Relaxed structures: Fm-3m CaTe(100) on F-43m InSb(110)

3 cells of CaTe(100) on 2 of InSb(110), with [011] along [1-10]; the film is strained by +2.6% and −3.2% in the plane and +0.3% along its normal. The learned potential PET-MAD placed the film on the substrate, for up to three pairs of terminations. DFT then relaxed up to 6 Å on each side of the interface, with the rest of the substrate held and the rest of the film rigid, and the same atoms of each slab alone.

The interface (18 Ca, 20 In, 20 Sb and 18 Te atoms), relaxed in r2SCAN+rVV10:
76
Lattice="4.6157 0 0 0 13.055 0 0 0 53.76" pbc="T T F"
Sb 0 5.098 6.858
Sb 0 11.625 6.858
In 2.305 3.734 7.675
In 2.305 10.262 7.675
In 0.006 6.472 9.359
In 0.006 13 9.359
Sb 2.314 1.583 9.453
Sb 2.314 8.11 9.453
In 2.308 3.264 11.727
Sb 0 4.896 11.727
In 2.308 9.791 11.727
Sb 0 11.423 11.727
In 0 0 14.035
Sb 2.308 1.632 14.035
In 0 6.528 14.035
Sb 2.308 8.159 14.035
In 2.308 3.264 16.343
Sb 0 4.896 16.343
In 2.308 9.791 16.343
Sb 0 11.423 16.343
In 0 0 18.651
Sb 2.308 1.632 18.651
In 0 6.528 18.651
Sb 2.308 8.159 18.651
In 2.308 3.264 20.959
Sb 0 4.896 20.959
In 2.308 9.791 20.959
Sb 0 11.423 20.959
In 0 0 23.266
Sb 2.308 1.632 23.266
In 0 6.528 23.266
Sb 2.308 8.159 23.266
In 2.292 3.331 25.478
Sb 4.601 4.913 25.557
In 2.295 9.732 25.622
Sb 4.603 11.397 25.626
In 4.602 0.423 27.555
In 4.594 6.66 27.773
Sb 2.294 1.941 27.876
Sb 2.286 8.27 28.025
Te 4.589 5.111 30.544
Te 4.59 0.586 30.902
Ca 2.281 2.867 30.875
Ca 2.281 7.326 31.017
Te 4.589 9.433 31.118
Ca 2.281 11.485 31.097
Te 2.278 2.895 34.045
Ca 4.586 0.685 34.107
Ca 4.586 5.066 34.069
Te 2.278 7.194 34.151
Ca 4.586 9.406 34.178
Te 2.278 11.596 34.2
Te 4.586 0.7 37.305
Ca 2.278 2.876 37.305
Te 4.586 5.052 37.305
Ca 2.278 7.228 37.305
Te 4.586 9.403 37.305
Ca 2.278 11.579 37.305
Ca 4.586 0.7 40.495
Te 2.278 2.876 40.495
Ca 4.586 5.052 40.495
Te 2.278 7.228 40.495
Ca 4.586 9.403 40.495
Te 2.278 11.579 40.495
Te 4.589 0.701 43.649
Te 4.589 5.053 43.649
Te 4.589 9.405 43.649
Ca 2.284 2.878 43.701
Ca 2.284 7.23 43.701
Ca 2.284 11.582 43.701
Ca 4.59 0.702 46.745
Ca 4.59 5.053 46.745
Ca 4.59 9.405 46.745
Te 2.281 2.878 46.913
Te 2.281 7.229 46.913
Te 2.281 11.581 46.913

The strained slab of Fm-3m CaTe(100) alone (18 Ca and 18 Te atoms), relaxed in r2SCAN+rVV10:
36
Lattice="4.6157 0 0 0 13.055 0 0 0 30.24" pbc="T T F"
Te 4.582 0.692 7.11
Te 4.581 5.045 7.109
Te 4.582 9.395 7.11
Ca 2.273 2.868 7.277
Ca 2.274 7.22 7.278
Ca 2.274 11.57 7.275
Ca 4.58 0.693 10.314
Ca 4.579 5.046 10.315
Ca 4.577 9.397 10.315
Te 2.27 2.868 10.37
Te 2.269 7.223 10.369
Te 2.271 11.572 10.369
Te 4.578 0.694 13.523
Ca 2.27 2.869 13.523
Te 4.578 5.045 13.523
Ca 2.27 7.221 13.523
Te 4.578 9.397 13.523
Ca 2.27 11.573 13.523
Ca 4.578 0.694 16.713
Te 2.27 2.869 16.713
Ca 4.578 5.045 16.713
Te 2.27 7.221 16.713
Ca 4.578 9.397 16.713
Te 2.27 11.573 16.713
Te 4.581 0.695 19.867
Ca 2.277 2.872 19.919
Te 4.581 5.046 19.867
Ca 2.277 7.224 19.919
Te 4.581 9.398 19.867
Ca 2.277 11.575 19.919
Ca 4.582 0.695 22.963
Ca 4.582 5.047 22.963
Ca 4.582 9.399 22.963
Te 2.273 2.871 23.131
Te 2.273 7.223 23.131
Te 2.273 11.574 23.131
